Relaxed crystal structures

AgCoO2 (R-3m), relaxed in PBE:
{"group": "R-3m", "cell": {"a": 2.891, "c": 18.641}, "sites": [["Ag", "3a", 0, 0, 0], ["Co", "3b", 0, 0, 0.5], ["O", "6c", 0, 0, 0.1155]]}

TiVO2 (R-3m), relaxed in PBE:
{"group": "R-3m", "cell": {"a": 3.15, "c": 13.608}, "sites": [["Ti", "3a", 0, 0, 0], ["V", "3b", 0, 0, 0.5], ["O", "6c", 0, 0, 0.2459]]}

TiVO2 (R-3m), no spin, relaxed in PBE:
{"group": "R-3m", "cell": {"a": 3.114, "c": 13.509}, "sites": [["Ti", "3a", 0, 0, 0], ["V", "3b", 0, 0, 0.5], ["O", "6c", 0, 0, 0.2484]]}

V2CO (R-3m), relaxed in PBE:
{"group": "R-3m", "cell": {"a": 2.956, "c": 14.751}, "sites": [["O", "3a", 0, 0, 0], ["C", "3b", 0, 0, 0.5], ["V", "6c", 0, 0, 0.2369]]}

Ti2ON (R-3m), relaxed in PBE:
{"group": "R-3m", "cell": {"a": 3.02, "c": 14.936}, "sites": [["O", "3a", 0, 0, 0], ["N", "3b", 0, 0, 0.5], ["Ti", "6c", 0, 0, 0.2405]]}

Nb2CO (R-3m), relaxed in PBE:
{"group": "R-3m", "cell": {"a": 3.183, "c": 15.849}, "sites": [["O", "3a", 0, 0, 0], ["C", "3b", 0, 0, 0.5], ["Nb", "6c", 0, 0, 0.2372]]}

NiCoO2 (R-3m), relaxed in PBE:
{"group": "R-3m", "cell": {"a": 2.83, "c": 16.841}, "sites": [["Ni", "3a", 0, 0, 0], ["Co", "3b", 0, 0, 0.5], ["O", "6c", 0, 0, 0.1082]]}

V2ON (R-3m), relaxed in PBE:
{"group": "R-3m", "cell": {"a": 3.013, "c": 14.196}, "sites": [["O", "3a", 0, 0, 0], ["N", "3b", 0, 0, 0.5], ["V", "6c", 0, 0, 0.2356]]}

V2ON (R-3m), no spin, relaxed in PBE:
{"group": "R-3m", "cell": {"a": 3.004, "c": 14.144}, "sites": [["O", "3a", 0, 0, 0], ["N", "3b", 0, 0, 0.5], ["V", "6c", 0, 0, 0.2345]]}
